Relaxed structures from a DFT study of a regular O atom near the interface of amorphous HfO2 on amorphous In2O3

They can include metastable forms and reference structures, such as a clean host or a free molecule. Learned potentials proposed many of the starting structures, and made any amorphous part.

A reaction's end (HHf40In52O158, charge +1), relaxed in r2SCAN:
251
Lattice="11 0 0 0 11 0 0 0 26.2338" pbc="T T T"
O 10.874 9.488 0.035
Hf 7.67 8.127 0.23
Hf 5.384 5.575 0.257
O 9.49 7.199 0.317
O 5.809 9.468 0.252
O 2.396 3.785 0.383
O 1.049 0.834 0.509
In 9.753 0.175 0.617
O 10.733 4.643 0.624
O 3.676 6.483 0.618
O 7.693 0.808 0.704
In 1.516 5.905 0.914
O 2.86 9.833 1.092
In 0.639 2.841 1.18
In 5.703 0.34 1.38
In 4.248 8.33 1.466
O 3.759 1.48 1.577
O 6.353 7.232 1.639
O 8.599 9.353 1.702
O 9.851 1.929 1.844
In 7.933 2.887 2.01
O 5.504 4.632 2.023
In 10.624 8.462 1.984
O 1.492 7.587 2.228
In 2.105 0.237 2.435
O 6.157 1.98 2.644
In 4.332 3.062 2.824
O 8.205 4.764 2.945
O 1.135 5.011 2.872
O 1.383 2.123 3.099
O 0.149 10.337 3.112
O 5.564 10.194 3.221
In 6.449 5.935 3.416
In 7.397 9.178 3.358
In 10.113 5.346 3.506
O 4.208 7.551 3.457
O 9.979 7.451 3.731
In 10.306 1.46 3.871
In 2.322 6.596 3.893
O 8.274 2.054 4.111
O 3.551 4.502 4.194
O 7.135 7.55 4.498
O 2.663 10.653 4.471
In 6.387 0.968 4.609
O 10.477 3.492 4.596
In 1.601 3.672 4.602
O 4.425 1.992 4.697
In 4.212 9.108 4.897
O 7.883 10.439 4.934
In 0.799 9.708 5.094
O 6.429 5 5.393
O 2.226 8.165 5.391
In 8.32 3.605 5.542
O 9.273 5.494 5.639
O 1.348 5.628 5.595
In 8.956 7.524 5.638
O 10.682 0.544 5.693
In 4.814 3.73 5.876
In 3.209 0.9 6.157
O 5.086 10.689 6.184
O 6.72 2.392 6.271
O 1.821 2.563 6.361
O 10.347 8.928 6.453
O 4.626 7.92 6.658
In 8.98 10.576 6.669
In 10.796 4.996 7.014
In 6.05 6.349 7.139
In 2.671 6.77 7.059
O 7.599 7.886 7.182
O 4.216 5.214 7.281
O 9.667 3.148 7.378
In 0.337 1.616 7.525
O 4.2 2.35 7.492
O 1.872 10.904 7.584
In 5.998 1.372 7.915
In 5.721 9.332 7.914
O 1.599 5.042 8.146
O 7.396 10.762 8.083
O 10.107 6.495 8.305
O 10.122 0.125 8.393
In 2.979 3.628 8.593
O 7.308 5.139 8.586
O 1.704 7.719 8.618
In 0.361 9.279 8.585
O 4.695 10.954 9.022
In 8.282 7.172 9.092
O 5.964 7.631 9.118
O 1.512 2.168 9.349
In 8.709 3.493 9.325
In 2.652 0.342 9.607
O 6.632 2.38 9.63
In 0.716 6.067 9.732
O 9.56 8.87 9.695
O 10.471 4.348 9.946
In 8.62 10.809 10.003
O 4.068 4.18 10.217
In 6.056 4.492 10.182
O 1.339 9.986 10.446
O 9.332 1.809 10.621
O 6.67 10 10.841
In 5.571 0.809 10.898
In 0.354 2.878 11.092
O 7.933 7.3 11.188
O 3.576 7.421 11.247
In 5.685 7.995 11.176
O 3.59 1.128 11.346
O 7.856 4.268 11.297
O 1.672 4.733 11.527
O 0.463 7.153 11.461
O 5.745 5.892 11.744
In 9.695 8.269 11.821
In 2.006 8.599 11.86
In 3.664 5.412 11.979
O 9.039 10.285 12.063
In 8.287 2.587 12.428
O 6.744 1.183 12.517
O 0.96 1.587 12.741
In 7.68 5.858 12.749
O 10.237 3.677 12.869
In 0.234 5.504 12.956
In 3.038 2.23 13.057
O 4.458 3.689 13.126
O 5.84 8.663 13.2
In 7.204 10.245 13.229
O 0.22 9.045 13.302
In 10.5 10.989 13.33
O 9.51 6.787 13.415
O 3.128 9.056 13.558
O 9.279 1.565 14.017
O 7.215 3.486 14.173
O 1.609 3.926 14.227
O 3.98 6.079 14.168
O 3.654 0.996 14.608
Hf 0.129 2.652 14.609
O 6.717 6.017 14.583
Hf 4.535 8.086 14.725
O 8.75 9.288 14.677
Hf 5.408 4.311 14.807
O 0.787 6.426 14.756
In 2.25 10.41 14.835
O 0.513 0.539 15.144
Hf 10.447 8.023 15.131
O 6.901 0.345 15.151
Hf 2.44 5.502 15.532
Hf 7.945 2.199 15.612
O 9.693 3.64 15.651
O 1.208 8.813 15.741
O 3.596 3.846 15.937
O 6.19 8.42 15.853
O 3.871 9.74 16.09
Hf 4.932 0.611 16.196
O 5.907 2.597 16.258
O 9.238 6.532 16.279
O 3.358 7.172 16.348
Hf 7.156 6.822 16.449
Hf 8.081 10.059 16.483
O 9.143 0.817 16.59
O 0.894 2.441 16.613
O 5.706 5.347 16.713
O 10.049 9.359 16.905
Hf 9.404 4.734 17.292
Hf 0.097 0.741 17.389
O 1.754 5.054 17.387
Hf 2.284 8.503 17.404
O 8.049 3.224 17.472
O 6.254 10.7 17.479
O 3.664 1.155 17.629
Hf 2.579 3.108 17.642
O 7.832 8.35 17.78
O 1.534 10.395 17.882
Hf 6.25 3.973 18.002
O 0.668 7.475 18.164
O 7.654 5.603 18.258
O 4.408 3.421 18.559
O 10.618 4.428 18.792
Hf 9.907 8.595 18.807
O 8.483 10.356 18.822
O 10.087 1.521 19.038
O 1.502 1.646 18.958
Hf 6.571 9.645 19.119
O 3.177 9.004 19.238
Hf 2.929 0.124 19.367
Hf 1.218 5.805 19.376
O 5.837 7.811 19.438
O 2.133 3.864 19.644
O 3.161 6.234 19.616
O 9.079 7.146 19.91
O 4.973 10.717 19.891
Hf 0.241 2.895 20.117
O 6.145 4.441 20.092
Hf 7.149 6.368 20.226
O 10.498 9.845 20.266
Hf 8.956 0.554 20.426
Hf 4.092 3.639 20.518
O 7.223 1.751 20.59
Hf 4.028 7.632 20.571
O 0.537 7.373 20.699
O 3.656 1.672 20.806
O 7.186 10.193 21.06
O 0.281 4.871 21.189
O 1.935 10.691 21.211
O 9.595 2.449 21.343
O 8.438 5.098 21.308
Hf 5.633 0.735 21.526
O 5.48 6.592 21.584
Hf 7.476 3.438 21.82
Hf 9.904 6.5 21.843
Hf 0.852 9.05 21.76
O 1.082 2.426 22.003
O 3.208 4.694 21.986
O 7.812 7.556 21.995
O 5.397 2.815 22.137
O 2.797 7.985 22.132
O 9.334 0.08 22.381
O 10.01 8.486 22.666
O 4.275 10.848 22.706
Hf 2.5 1.01 22.784
Hf 8.045 9.519 22.878
Hf 1.308 4.398 22.99
O 6.501 4.716 23.229
Hf 10.255 1.737 23.278
O 0.606 6.381 23.254
Hf 6.557 6.73 23.413
O 6.788 0.263 23.505
O 8.252 2.73 23.505
Hf 4.478 4.343 23.585
O 6.164 8.758 23.654
O 0.838 0.521 23.808
O 3.061 2.752 23.772
O 9.136 6.252 23.914
O 1.143 8.951 23.871
O 10.81 3.588 24.099
Hf 2.618 7.233 24.093
O 4.625 6.35 24.151
O 2.513 5.137 24.471
Hf 5.029 10.222 24.529
Hf 10.431 7.837 24.719
O 3.157 0.375 24.817
O 8.557 8.991 24.819
O 9.378 1.058 25.004
O 3.502 8.856 24.959
Hf 7.448 1.698 25.073
In 9.34 4.688 25.3
O 4.946 3.869 25.521
O 6.899 6.504 25.476
Hf 1.761 10.106 25.527
O 5.486 1.073 25.562
O 1.211 7.275 25.645
H 2.37 4.255 25.699
In 3.621 2.166 25.806
O 7.851 3.482 26.15

A reaction's end (HHf40In52O158, charge +1), relaxed in r2SCAN:
251
Lattice="11 0 0 0 11 0 0 0 26.2338" pbc="T T T"
O 10.882 9.488 0.007
O 7.748 3.797 0.071
Hf 7.705 8.113 0.245
O 4.227 6.37 0.317
O 9.565 7.149 0.26
O 5.801 9.36 0.343
O 10.959 4.549 0.447
Hf 6.13 5.17 0.382
In 1.827 5.608 0.46
O 1.041 0.842 0.566
In 9.802 0.201 0.66
O 7.7 0.928 0.756
O 2.701 3.674 0.978
O 2.76 9.725 1.07
In 5.705 0.283 1.436
In 0.752 2.886 1.433
In 4.095 8.196 1.36
O 3.77 1.272 1.609
O 6.825 6.869 1.599
O 8.663 9.38 1.637
In 10.852 8.252 1.839
O 9.902 1.94 1.929
O 1.819 7.215 1.942
In 7.932 2.769 2.144
O 5.533 4.566 2.167
In 2.116 0.148 2.462
O 6.087 1.956 2.688
In 4.18 3.029 2.747
O 1.011 4.774 2.907
O 0.26 10.09 3.03
O 8.202 4.613 3.165
O 1.374 1.95 3.297
O 4.389 7.422 3.322
O 5.664 10.145 3.289
In 7.569 9.211 3.354
In 6.422 5.948 3.506
In 10.123 5.298 3.609
O 10.16 7.415 3.679
In 2.391 6.365 3.771
In 10.302 1.412 3.963
O 8.255 1.915 4.149
O 3.494 4.488 4.2
O 7.258 7.568 4.461
O 2.71 10.524 4.492
In 6.329 0.91 4.63
O 4.333 1.984 4.683
In 1.56 3.598 4.69
O 10.424 3.398 4.756
In 4.289 9.013 4.809
In 0.83 9.528 5.016
O 7.914 10.397 4.992
O 2.306 7.987 5.197
O 6.392 5.024 5.448
In 8.276 3.589 5.488
O 1.275 5.572 5.585
O 10.758 0.409 5.69
O 9.255 5.478 5.673
In 8.996 7.498 5.66
In 4.795 3.695 5.857
In 3.202 0.835 6.152
O 6.674 2.401 6.236
O 5.113 10.678 6.175
O 1.831 2.521 6.441
O 10.411 8.85 6.454
O 4.647 7.9 6.605
In 9.026 10.508 6.692
In 10.759 4.92 7.047
In 2.632 6.701 6.979
In 6.023 6.326 7.189
O 7.606 7.878 7.19
O 4.18 5.182 7.265
O 9.634 3.08 7.416
In 0.336 1.568 7.545
O 4.203 2.31 7.494
O 1.896 10.863 7.616
In 6.01 1.355 7.897
In 5.742 9.317 7.872
O 1.578 4.998 8.145
O 7.42 10.756 8.087
O 10.103 6.469 8.305
O 10.143 0.079 8.404
In 2.971 3.59 8.576
O 7.292 5.133 8.604
O 1.722 7.678 8.559
In 0.399 9.251 8.593
O 4.719 10.927 9.019
In 8.287 7.154 9.093
O 5.939 7.627 9.106
In 8.695 3.47 9.332
O 1.508 2.139 9.372
In 2.673 0.321 9.606
O 6.634 2.367 9.621
In 0.722 6.054 9.72
O 9.574 8.851 9.693
O 10.456 4.344 9.949
In 8.627 10.792 10.002
O 4.052 4.168 10.21
In 6.042 4.471 10.192
O 1.356 9.963 10.444
O 9.331 1.792 10.631
In 5.585 0.791 10.876
O 6.682 9.984 10.856
In 0.347 2.876 11.085
O 7.923 7.295 11.185
In 5.682 7.991 11.169
O 3.606 1.107 11.342
O 7.844 4.261 11.298
O 3.57 7.427 11.261
O 0.462 7.149 11.449
O 1.665 4.729 11.526
O 5.736 5.888 11.745
In 9.689 8.267 11.812
In 1.996 8.597 11.878
In 3.652 5.418 11.964
O 9.036 10.286 12.065
In 8.277 2.584 12.424
O 6.728 1.188 12.514
O 0.964 1.602 12.749
In 7.673 5.854 12.751
O 10.226 3.684 12.863
In 3.044 2.233 13.019
In 0.225 5.512 12.952
O 4.434 3.711 13.13
O 5.826 8.67 13.197
In 7.192 10.251 13.222
In 10.484 0.005 13.334
O 0.202 9.057 13.291
O 9.499 6.797 13.413
O 3.117 9.095 13.561
O 9.262 1.583 14.02
O 7.194 3.522 14.159
O 1.575 3.977 14.236
O 3.975 6.104 14.17
O 3.646 1.038 14.605
Hf 0.117 2.679 14.605
O 6.712 6.051 14.588
O 0.78 6.476 14.739
Hf 4.52 8.116 14.718
O 8.732 9.315 14.68
Hf 5.386 4.352 14.804
In 2.237 10.464 14.821
O 6.88 0.38 15.149
O 0.492 0.575 15.146
Hf 10.434 8.05 15.121
Hf 2.42 5.539 15.522
Hf 7.923 2.24 15.603
O 9.674 3.671 15.642
O 1.183 8.872 15.718
O 3.578 3.887 15.942
O 6.165 8.461 15.857
O 3.847 9.786 16.089
Hf 4.918 0.65 16.191
O 5.887 2.639 16.254
O 9.225 6.57 16.276
O 3.331 7.214 16.336
Hf 7.139 6.868 16.446
Hf 8.069 10.104 16.478
O 9.116 0.869 16.598
O 0.874 2.478 16.615
O 5.686 5.392 16.712
O 10.041 9.43 16.908
Hf 9.389 4.769 17.279
Hf 0.062 0.791 17.4
O 1.718 5.09 17.373
Hf 2.261 8.563 17.368
O 8.026 3.269 17.463
O 6.24 10.749 17.484
O 3.648 1.207 17.627
Hf 2.557 3.157 17.643
O 7.841 8.407 17.767
O 1.505 10.455 17.877
Hf 6.227 4.016 17.997
O 0.647 7.52 18.118
O 7.637 5.646 18.25
O 4.387 3.472 18.565
O 10.591 4.479 18.795
Hf 9.902 8.645 18.796
O 8.468 10.416 18.842
O 1.479 1.706 18.966
O 10.059 1.591 19.06
Hf 6.569 9.705 19.122
O 3.163 9.083 19.183
Hf 1.193 5.855 19.346
Hf 2.905 0.192 19.35
O 5.832 7.866 19.364
O 2.116 3.924 19.648
O 3.136 6.289 19.565
O 9.044 7.212 19.905
O 4.952 10.763 19.895
Hf 0.222 2.956 20.136
O 6.128 4.483 20.092
Hf 7.134 6.416 20.198
O 10.493 9.928 20.239
Hf 8.932 0.622 20.447
Hf 4.082 3.714 20.527
Hf 4.012 7.708 20.473
O 7.205 1.829 20.631
O 0.493 7.441 20.631
O 3.668 1.737 20.794
O 7.162 10.272 21.085
O 0.269 4.921 21.192
O 1.928 10.785 21.215
O 8.414 5.15 21.297
O 9.575 2.507 21.389
Hf 5.596 0.81 21.502
O 5.449 6.67 21.487
Hf 0.82 9.133 21.692
Hf 9.899 6.542 21.817
Hf 7.44 3.517 21.865
O 1.091 2.485 22.003
O 3.193 4.755 22.005
O 7.784 7.608 22.002
O 2.764 8.127 21.999
O 5.364 2.879 22.172
O 9.333 0.131 22.398
O 10.002 8.53 22.622
Hf 2.482 1.082 22.811
O 4.291 10.951 22.751
Hf 8.055 9.56 22.892
Hf 1.323 4.445 23
O 6.43 4.826 23.206
O 0.69 6.476 23.159
Hf 10.237 1.795 23.311
Hf 6.423 6.854 23.339
O 6.833 0.332 23.603
O 8.199 2.855 23.598
Hf 4.435 4.406 23.642
O 6.143 8.871 23.631
O 0.822 0.614 23.839
O 3.003 2.837 23.822
O 1.131 9.057 23.804
O 9.278 6.271 23.887
O 4.485 6.501 23.942
Hf 2.545 7.342 23.915
O 10.783 3.656 24.03
O 2.489 5.237 24.533
Hf 5 10.285 24.56
Hf 10.457 7.884 24.676
O 8.585 9 24.802
O 3.14 0.451 24.851
O 3.486 8.905 24.916
O 9.354 1.143 25.058
Hf 7.404 1.707 25.074
In 9.439 4.76 25.314
O 6.902 6.584 25.335
O 5.05 3.841 25.502
Hf 1.745 10.149 25.519
O 5.469 1.066 25.636
H 4.306 6.572 25.578
O 1.267 7.341 25.588
In 3.567 2.243 25.89

A reaction's end (HHf40In52O158, charge +1), relaxed in r2SCAN:
251
Lattice="11 0 0 0 11 0 0 0 26.2338" pbc="T T T"
O 10.92 9.417 0.015
Hf 7.653 8.14 0.243
Hf 5.48 5.544 0.312
O 9.46 7.164 0.288
O 5.801 9.48 0.256
O 1.024 0.814 0.529
O 10.966 4.553 0.465
O 3.78 6.498 0.539
In 9.793 0.167 0.645
O 7.722 0.82 0.729
O 2.695 3.656 1.011
In 1.796 5.642 0.952
O 2.768 9.736 1.079
In 0.725 2.817 1.319
In 5.717 0.358 1.387
In 4.252 8.331 1.458
O 3.773 1.29 1.579
O 6.407 7.231 1.65
O 8.652 9.339 1.688
O 9.874 1.937 1.879
In 7.931 2.887 2.033
In 10.684 8.352 1.955
O 5.528 4.648 2.078
O 1.542 7.4 2.144
In 2.118 0.163 2.461
O 6.102 2.043 2.616
In 4.183 3.078 2.707
O 8.249 4.788 2.915
O 1.056 4.896 2.92
O 0.177 10.227 3.081
O 1.358 1.998 3.235
O 5.605 10.195 3.227
In 6.496 5.936 3.44
O 4.212 7.552 3.438
In 7.455 9.207 3.361
In 10.119 5.335 3.605
O 10.052 7.452 3.775
In 10.273 1.442 3.908
In 2.329 6.533 3.9
O 8.238 2.061 4.096
O 3.501 4.528 4.184
O 7.181 7.569 4.489
O 2.663 10.592 4.498
In 6.335 0.985 4.567
O 4.351 2.009 4.645
In 1.579 3.633 4.647
O 10.442 3.45 4.694
In 4.221 9.084 4.898
O 7.891 10.48 4.931
In 0.781 9.641 5.074
O 6.425 5.003 5.401
O 2.225 8.108 5.375
In 8.303 3.577 5.575
O 1.294 5.604 5.607
O 10.686 0.497 5.695
O 9.238 5.481 5.677
In 8.965 7.514 5.668
In 4.791 3.728 5.822
In 3.194 0.889 6.143
O 6.681 2.384 6.242
O 5.082 10.694 6.174
O 1.812 2.559 6.417
O 10.349 8.912 6.479
O 4.624 7.913 6.662
In 8.971 10.559 6.676
In 10.772 4.959 7.044
In 2.646 6.747 7.057
In 6.033 6.333 7.151
O 7.585 7.885 7.191
O 4.195 5.2 7.254
O 9.634 3.112 7.403
In 0.327 1.587 7.538
O 4.198 2.342 7.466
O 1.869 10.892 7.597
In 5.984 1.359 7.893
In 5.717 9.322 7.913
O 7.388 10.756 8.086
O 1.588 5.032 8.155
O 10.097 6.489 8.308
O 10.111 0.109 8.401
In 2.971 3.607 8.565
O 7.295 5.132 8.586
O 1.702 7.71 8.623
In 0.358 9.269 8.591
O 4.692 10.943 9.02
In 8.272 7.162 9.097
O 5.952 7.621 9.124
In 8.692 3.473 9.337
O 1.507 2.156 9.358
In 2.65 0.331 9.607
O 6.624 2.369 9.614
In 0.709 6.062 9.736
O 9.554 8.859 9.702
O 10.461 4.34 9.931
In 8.613 10.797 10.006
O 4.052 4.173 10.2
In 6.042 4.479 10.178
O 1.331 9.982 10.455
O 9.329 1.795 10.63
O 6.67 9.99 10.845
In 5.574 0.801 10.884
In 0.353 2.881 11.084
O 7.925 7.291 11.193
In 5.683 7.986 11.181
O 3.594 1.113 11.344
O 7.845 4.256 11.29
O 3.573 7.418 11.253
O 1.663 4.733 11.523
O 0.459 7.151 11.464
O 5.74 5.88 11.743
In 9.688 8.264 11.823
In 2.002 8.595 11.863
In 3.657 5.407 11.968
O 9.035 10.28 12.069
In 8.284 2.58 12.426
O 6.735 1.183 12.512
O 0.966 1.593 12.737
In 7.68 5.844 12.748
O 10.234 3.675 12.86
In 3.046 2.224 13.042
In 0.23 5.503 12.958
O 4.453 3.692 13.121
O 5.838 8.664 13.202
In 7.2 10.246 13.228
In 10.51 -0.001 13.309
O 0.215 9.049 13.301
O 9.507 6.783 13.415
O 3.127 9.059 13.558
O 9.28 1.566 14.012
O 7.216 3.504 14.161
O 1.602 3.939 14.224
O 3.985 6.081 14.165
O 3.656 1.004 14.604
Hf 0.132 2.656 14.604
O 6.719 6.032 14.58
O 0.791 6.442 14.747
Hf 4.535 8.09 14.724
O 8.742 9.279 14.686
Hf 5.404 4.326 14.8
In 2.251 10.418 14.83
O 6.903 0.355 15.145
O 0.512 0.543 15.135
Hf 10.451 8.032 15.126
Hf 2.438 5.511 15.524
Hf 7.946 2.213 15.602
O 9.696 3.651 15.638
O 1.209 8.824 15.738
O 3.598 3.857 15.931
O 6.181 8.429 15.863
O 3.871 9.751 16.088
Hf 4.934 0.621 16.189
O 5.91 2.609 16.247
O 9.249 6.547 16.273
O 3.356 7.179 16.341
Hf 7.162 6.838 16.441
Hf 8.091 10.077 16.478
O 9.143 0.838 16.586
O 0.898 2.444 16.606
O 5.711 5.362 16.707
O 10.065 9.401 16.908
Hf 9.414 4.745 17.278
Hf 0.095 0.745 17.383
O 1.746 5.063 17.375
Hf 2.288 8.514 17.396
O 8.055 3.239 17.459
O 6.261 10.719 17.475
O 3.669 1.165 17.625
Hf 2.581 3.12 17.636
O 7.857 8.37 17.771
O 1.535 10.404 17.885
Hf 6.257 3.986 17.99
O 7.665 5.617 18.244
O 0.668 7.492 18.162
O 4.418 3.429 18.546
O 10.621 4.439 18.783
Hf 9.917 8.617 18.802
O 8.489 10.376 18.828
O 10.093 1.536 19.034
O 1.509 1.659 18.954
Hf 6.579 9.667 19.11
O 3.199 9.028 19.214
Hf 2.933 0.14 19.361
Hf 1.222 5.818 19.367
O 5.854 7.824 19.387
O 2.145 3.88 19.629
O 3.163 6.264 19.574
O 9.107 7.154 19.903
O 4.979 10.73 19.893
Hf 0.25 2.91 20.109
O 6.162 4.45 20.079
Hf 7.173 6.383 20.203
O 10.506 9.864 20.272
Hf 8.958 0.584 20.427
Hf 4.116 3.645 20.507
Hf 4.056 7.65 20.517
O 7.224 1.773 20.596
O 0.556 7.406 20.706
O 3.664 1.682 20.805
O 7.184 10.219 21.059
O 0.299 4.889 21.17
O 1.948 10.706 21.216
O 9.604 2.468 21.34
O 8.444 5.121 21.314
Hf 5.634 0.757 21.524
O 5.514 6.623 21.529
Hf 7.472 3.461 21.831
Hf 9.923 6.507 21.844
Hf 0.844 9.083 21.759
O 3.229 4.709 21.945
O 1.096 2.43 21.989
O 7.827 7.594 21.981
O 5.395 2.832 22.138
O 2.826 8.034 22.09
O 9.334 0.104 22.38
O 10.011 8.523 22.671
O 4.278 10.881 22.719
Hf 2.516 1.048 22.786
Hf 8.027 9.555 22.868
Hf 1.346 4.403 22.976
O 6.495 4.744 23.22
O 0.628 6.393 23.222
Hf 10.257 1.758 23.28
Hf 6.566 6.759 23.381
O 6.791 0.283 23.518
O 8.248 2.722 23.501
Hf 4.46 4.391 23.589
O 6.172 8.793 23.657
O 0.856 0.509 23.795
O 3.016 2.809 23.793
O 9.157 6.283 23.911
O 1.149 8.909 23.929
O 10.787 3.63 24.021
O 4.624 6.429 24.009
Hf 2.702 7.29 23.991
O 2.551 5.217 24.409
Hf 5.051 10.285 24.54
Hf 10.361 7.931 24.703
O 3.184 0.452 24.843
O 8.56 9.034 24.825
O 3.493 8.899 24.946
O 9.404 1.067 25.023
Hf 7.472 1.73 25.101
H 0.949 6.146 25.071
In 9.404 4.728 25.334
O 4.968 3.909 25.51
O 6.885 6.542 25.45
Hf 1.777 10.181 25.51
O 5.508 1.132 25.567
O 1.113 6.948 25.608
In 3.594 2.265 25.863
O 7.881 3.529 26.164

A reaction's end (HHf40In52O158, charge +1), relaxed in r2SCAN:
251
Lattice="11 0 0 0 11 0 0 0 26.2338" pbc="T T T"
O 10.883 9.484 0.032
Hf 7.675 8.132 0.235
Hf 5.415 5.571 0.279
O 9.486 7.205 0.332
O 5.804 9.485 0.252
O 1.049 0.83 0.521
O 3.714 6.51 0.548
In 9.774 0.19 0.634
O 2.487 3.787 0.607
O 10.755 4.623 0.616
O 7.702 0.828 0.718
In 1.56 5.831 0.918
O 2.834 9.804 1.09
In 0.701 2.855 1.239
In 5.702 0.361 1.384
In 4.252 8.331 1.459
O 3.759 1.416 1.587
O 6.372 7.221 1.628
O 8.61 9.367 1.695
O 9.875 1.948 1.852
In 7.937 2.885 2.017
O 5.487 4.652 2.043
In 10.643 8.437 1.974
O 1.507 7.533 2.208
In 2.108 0.214 2.449
O 6.127 2.023 2.633
In 4.255 3.081 2.772
O 1.094 4.987 2.905
O 8.195 4.764 2.964
O 0.155 10.308 3.107
O 1.381 2.08 3.168
O 5.578 10.203 3.222
In 6.441 5.947 3.429
O 4.218 7.546 3.446
In 7.422 9.202 3.361
In 10.099 5.351 3.526
O 9.981 7.462 3.737
In 10.3 1.457 3.881
In 2.325 6.572 3.894
O 8.262 2.045 4.097
O 3.523 4.519 4.187
O 7.136 7.57 4.492
O 2.665 10.631 4.481
In 6.362 0.983 4.588
O 10.453 3.483 4.628
In 1.582 3.669 4.626
O 4.391 2.007 4.674
In 4.218 9.101 4.893
O 7.874 10.457 4.943
In 0.795 9.689 5.091
O 6.417 5.014 5.398
O 2.227 8.147 5.381
In 8.311 3.603 5.531
O 9.256 5.499 5.649
O 1.329 5.628 5.609
In 8.948 7.528 5.642
O 10.685 0.534 5.695
In 4.801 3.734 5.852
In 3.202 0.903 6.149
O 5.082 10.697 6.18
O 6.706 2.399 6.252
O 1.817 2.571 6.387
O 10.344 8.926 6.461
O 4.622 7.921 6.659
In 8.978 10.578 6.671
In 10.78 4.992 7.021
In 6.038 6.347 7.146
In 2.657 6.766 7.059
O 7.589 7.89 7.185
O 4.202 5.212 7.272
O 9.655 3.142 7.387
In 0.33 1.613 7.53
O 4.2 2.352 7.481
O 1.87 10.905 7.588
In 5.995 1.374 7.9
In 5.719 9.334 7.908
O 7.394 10.766 8.085
O 1.587 5.041 8.153
O 10.098 6.495 8.309
O 10.118 0.124 8.396
In 2.974 3.625 8.578
O 7.3 5.142 8.589
O 1.699 7.72 8.62
In 0.358 9.281 8.586
O 4.696 10.956 9.021
In 8.275 7.174 9.093
O 5.957 7.635 9.119
In 8.703 3.492 9.327
O 1.509 2.167 9.354
In 2.652 0.342 9.605
O 6.631 2.379 9.621
In 0.708 6.069 9.732
O 9.556 8.87 9.698
O 10.461 4.352 9.954
In 8.616 10.809 10.003
O 4.06 4.176 10.21
In 6.049 4.487 10.181
O 1.336 9.989 10.449
O 9.331 1.807 10.624
O 6.668 9.999 10.847
In 5.572 0.811 10.889
In 0.354 2.881 11.089
O 7.928 7.301 11.19
O 3.574 7.421 11.248
In 5.682 7.995 11.176
O 3.591 1.122 11.347
O 7.849 4.265 11.298
O 1.669 4.732 11.53
O 0.462 7.154 11.462
O 5.741 5.891 11.742
In 9.692 8.269 11.82
In 2.004 8.6 11.857
In 3.661 5.411 11.972
O 9.037 10.286 12.065
In 8.286 2.586 12.427
O 6.739 1.187 12.515
O 0.963 1.589 12.74
In 7.677 5.858 12.746
O 10.237 3.676 12.87
In 0.231 5.505 12.955
In 3.043 2.229 13.051
O 4.459 3.691 13.124
O 5.841 8.662 13.201
In 7.2 10.247 13.224
O 0.217 9.047 13.3
In 10.505 10.995 13.317
O 9.509 6.787 13.414
O 3.128 9.057 13.555
O 9.278 1.564 14.015
O 7.215 3.489 14.172
O 1.609 3.928 14.227
O 3.98 6.078 14.165
O 3.656 1 14.609
Hf 0.13 2.653 14.605
O 6.716 6.021 14.582
Hf 4.535 8.085 14.721
O 8.744 9.28 14.682
Hf 5.409 4.313 14.804
O 0.787 6.428 14.756
In 2.251 10.415 14.826
O 0.512 0.539 15.139
Hf 10.447 8.025 15.126
O 6.9 0.345 15.15
Hf 2.441 5.502 15.526
Hf 7.945 2.2 15.609
O 9.694 3.641 15.647
O 1.207 8.819 15.733
O 3.598 3.845 15.934
O 6.183 8.42 15.858
O 3.868 9.743 16.089
Hf 4.936 0.611 16.194
O 5.909 2.598 16.259
O 9.24 6.535 16.276
O 3.358 7.172 16.344
Hf 7.156 6.827 16.447
Hf 8.084 10.06 16.481
O 9.142 0.82 16.588
O 0.896 2.44 16.611
O 5.71 5.349 16.713
O 10.057 9.374 16.908
Hf 9.406 4.737 17.284
Hf 0.096 0.736 17.38
O 1.762 5.054 17.385
Hf 2.288 8.511 17.389
O 8.053 3.228 17.469
O 6.256 10.701 17.482
O 3.673 1.16 17.632
Hf 2.583 3.106 17.634
O 7.842 8.354 17.774
O 1.539 10.399 17.879
Hf 6.256 3.977 18.001
O 0.674 7.476 18.153
O 7.66 5.608 18.258
O 4.411 3.433 18.555
O 10.623 4.43 18.782
Hf 9.917 8.599 18.808
O 8.488 10.355 18.826
O 10.086 1.517 19.033
O 1.506 1.647 18.954
Hf 6.577 9.645 19.119
O 3.18 9.007 19.224
Hf 2.933 0.128 19.365
Hf 1.224 5.807 19.362
O 5.846 7.811 19.424
O 2.137 3.864 19.646
O 3.165 6.226 19.625
O 9.078 7.165 19.923
O 4.976 10.708 19.902
Hf 0.238 2.889 20.099
O 6.153 4.439 20.093
Hf 7.161 6.368 20.227
O 10.509 9.849 20.267
Hf 8.963 0.547 20.428
Hf 4.09 3.656 20.508
O 7.231 1.752 20.592
Hf 4.029 7.645 20.555
O 0.542 7.373 20.686
O 3.675 1.687 20.799
O 7.194 10.193 21.064
O 0.281 4.855 21.178
O 1.945 10.697 21.211
O 9.6 2.443 21.344
O 8.466 5.096 21.291
Hf 5.646 0.737 21.526
O 5.48 6.601 21.555
Hf 7.504 3.441 21.816
Hf 0.865 9.048 21.76
Hf 9.928 6.496 21.85
O 1.09 2.416 21.979
O 3.224 4.707 22.012
O 7.819 7.542 22.024
O 5.414 2.824 22.146
O 2.809 8.021 22.122
O 9.342 0.072 22.384
O 10.03 8.474 22.671
O 4.279 10.874 22.714
Hf 2.51 1.016 22.787
Hf 1.319 4.362 22.938
Hf 8.053 9.517 22.886
O 6.535 4.744 23.21
O 0.718 6.362 23.2
Hf 10.256 1.726 23.285
Hf 6.492 6.772 23.397
O 6.795 0.276 23.513
O 8.265 2.739 23.513
Hf 4.543 4.306 23.562
O 6.15 8.791 23.642
O 0.848 0.522 23.809
O 3.057 2.768 23.76
O 9.252 6.234 23.932
O 1.149 8.949 23.882
O 10.84 3.579 24.076
O 4.574 6.343 24.063
Hf 2.62 7.266 24.093
O 2.517 5.089 24.532
Hf 5.032 10.268 24.543
Hf 10.445 7.839 24.74
O 3.163 0.412 24.835
O 8.559 8.985 24.816
O 3.499 8.885 24.937
O 9.382 1.057 25.011
Hf 7.451 1.712 25.087
In 9.378 4.662 25.301
H 2.493 4.556 25.375
O 6.878 6.533 25.443
O 4.958 3.887 25.503
Hf 1.764 10.133 25.533
O 5.483 1.116 25.566
O 1.209 7.217 25.639
In 3.57 2.222 25.843
O 7.849 3.502 26.154
